Relaxed point defects in W (Im-3m)

Each is one defect in a periodic cell, named by the atoms that it adds and removes. Nearby atoms may have rearranged, and its site needn't be the most stable one. Unless it was free, the lattice is the bulk crystal's, which may come from another functional.

Rh in place of one W atom (RhW53), relaxed in r2SCAN:
54
Lattice="0 0 -9.5066 0 9.5066 0 9.5066 0 0" pbc="T T T"
Rh 0.004 0.002 -9.505
W 3.146 0.003 -9.505
W 6.369 0.003 -9.505
W 0.005 3.144 -9.505
W 3.169 3.167 -9.505
W 6.347 3.167 -9.505
W 3.169 6.345 -9.505
W 6.347 6.345 -9.505
W 0.005 6.367 -9.505
W 1.603 1.601 -7.907
W 4.758 1.587 -7.92
W 7.913 1.6 -7.907
W 1.589 4.756 -7.921
W 4.758 4.756 -7.922
W 7.927 4.756 -7.921
W 1.602 7.911 -7.907
W 4.758 7.924 -7.92
W 7.913 7.911 -7.907
W 0.005 0.003 -6.363
W 3.169 0.003 -6.341
W 6.347 0.003 -6.341
W 0.005 3.167 -6.341
W 3.175 3.173 -6.334
W 6.341 3.173 -6.334
W 0.005 6.345 -6.341
W 3.175 6.339 -6.334
W 6.341 6.339 -6.334
W 1.589 1.587 -4.751
W 4.758 1.585 -4.752
W 7.927 1.587 -4.752
W 1.587 4.756 -4.752
W 4.758 4.756 -4.751
W 7.929 4.756 -4.752
W 1.589 7.924 -4.752
W 4.758 7.927 -4.752
W 7.927 7.925 -4.752
W 3.169 0.003 -3.162
W 6.347 0.003 -3.162
W 0.005 3.167 -3.162
W 3.175 3.173 -3.169
W 6.341 3.173 -3.169
W 0.005 6.345 -3.162
W 3.175 6.338 -3.169
W 6.341 6.339 -3.169
W 0.005 0.003 -3.14
W 1.602 1.6 -1.596
W 4.758 1.587 -1.583
W 7.913 1.6 -1.596
W 1.589 4.756 -1.583
W 4.758 4.756 -1.58
W 7.927 4.756 -1.583
W 1.602 7.911 -1.596
W 4.758 7.925 -1.583
W 7.913 7.911 -1.596

As in place of one W atom (AsW53), relaxed in r2SCAN:
54
Lattice="0 0 -9.5066 0 9.5066 0 9.5066 0 0" pbc="T T T"
As 0.004 0.002 -9.505
W 3.19 0.003 -9.505
W 6.325 0.002 -9.505
W 0.005 3.188 -9.505
W 3.172 3.17 -9.505
W 6.344 3.169 -9.505
W 0.004 6.323 -9.505
W 3.171 6.342 -9.505
W 6.344 6.342 -9.505
W 1.599 1.597 -7.911
W 4.758 1.593 -7.915
W 7.917 1.596 -7.911
W 1.595 4.756 -7.915
W 4.758 4.756 -7.925
W 7.922 4.756 -7.915
W 1.598 7.915 -7.911
W 4.758 7.919 -7.915
W 7.917 7.915 -7.912
W 0.005 0.003 -6.32
W 3.172 0.003 -6.338
W 6.344 0.003 -6.338
W 0.005 3.17 -6.338
W 3.172 3.17 -6.338
W 6.345 3.17 -6.338
W 0.005 6.342 -6.338
W 3.172 6.342 -6.338
W 6.344 6.342 -6.338
W 1.595 1.593 -4.752
W 4.758 1.582 -4.751
W 7.922 1.593 -4.752
W 1.584 4.756 -4.751
W 4.758 4.756 -4.752
W 7.931 4.756 -4.752
W 1.595 7.919 -4.752
W 4.758 7.929 -4.752
W 7.922 7.92 -4.752
W 0.004 0.002 -3.185
W 3.171 0.003 -3.165
W 6.344 0.003 -3.165
W 0.005 3.169 -3.165
W 3.172 3.17 -3.165
W 6.344 3.17 -3.165
W 0.005 6.342 -3.165
W 3.172 6.342 -3.165
W 6.344 6.342 -3.165
W 1.598 1.596 -1.593
W 4.758 1.593 -1.588
W 7.917 1.596 -1.592
W 1.595 4.756 -1.588
W 4.758 4.756 -1.578
W 7.922 4.755 -1.588
W 1.598 7.915 -1.592
W 4.757 7.919 -1.588
W 7.917 7.915 -1.592

Pb in place of one W atom (PbW53), relaxed in r2SCAN:
54
Lattice="0 0 -9.5066 0 9.5066 0 9.5066 0 0" pbc="T T T"
Pb 0.005 0.003 -9.505
W 3.179 0.003 -9.505
W 6.336 0.002 -9.505
W 0.005 3.177 -9.505
W 3.181 3.179 -9.505
W 6.335 3.178 -9.505
W 0.004 6.334 -9.505
W 3.181 6.333 -9.505
W 6.335 6.333 -9.505
W 1.635 1.633 -7.874
W 4.758 1.592 -7.915
W 7.88 1.633 -7.875
W 1.594 4.756 -7.915
W 4.758 4.756 -7.922
W 7.922 4.756 -7.915
W 1.635 7.878 -7.875
W 4.758 7.92 -7.915
W 7.881 7.879 -7.875
W 0.005 0.003 -6.33
W 3.181 0.002 -6.328
W 6.335 0.003 -6.329
W 0.005 3.179 -6.328
W 3.178 3.176 -6.331
W 6.338 3.176 -6.331
W 0.005 6.333 -6.329
W 3.178 6.336 -6.331
W 6.338 6.336 -6.331
W 1.594 1.592 -4.752
W 4.758 1.585 -4.752
W 7.922 1.592 -4.752
W 1.587 4.756 -4.752
W 4.759 4.756 -4.751
W 7.929 4.756 -4.752
W 1.594 7.92 -4.752
W 4.758 7.927 -4.752
W 7.922 7.919 -4.752
W 0.005 0.003 -3.173
W 3.181 0.003 -3.175
W 6.335 0.003 -3.174
W 0.005 3.179 -3.175
W 3.178 3.176 -3.172
W 6.338 3.176 -3.172
W 0.005 6.333 -3.174
W 3.178 6.336 -3.172
W 6.338 6.336 -3.172
W 1.635 1.633 -1.629
W 4.758 1.592 -1.588
W 7.88 1.632 -1.629
W 1.594 4.756 -1.588
W 4.758 4.756 -1.581
W 7.922 4.756 -1.588
W 1.635 7.878 -1.629
W 4.758 7.919 -1.588
W 7.881 7.879 -1.628
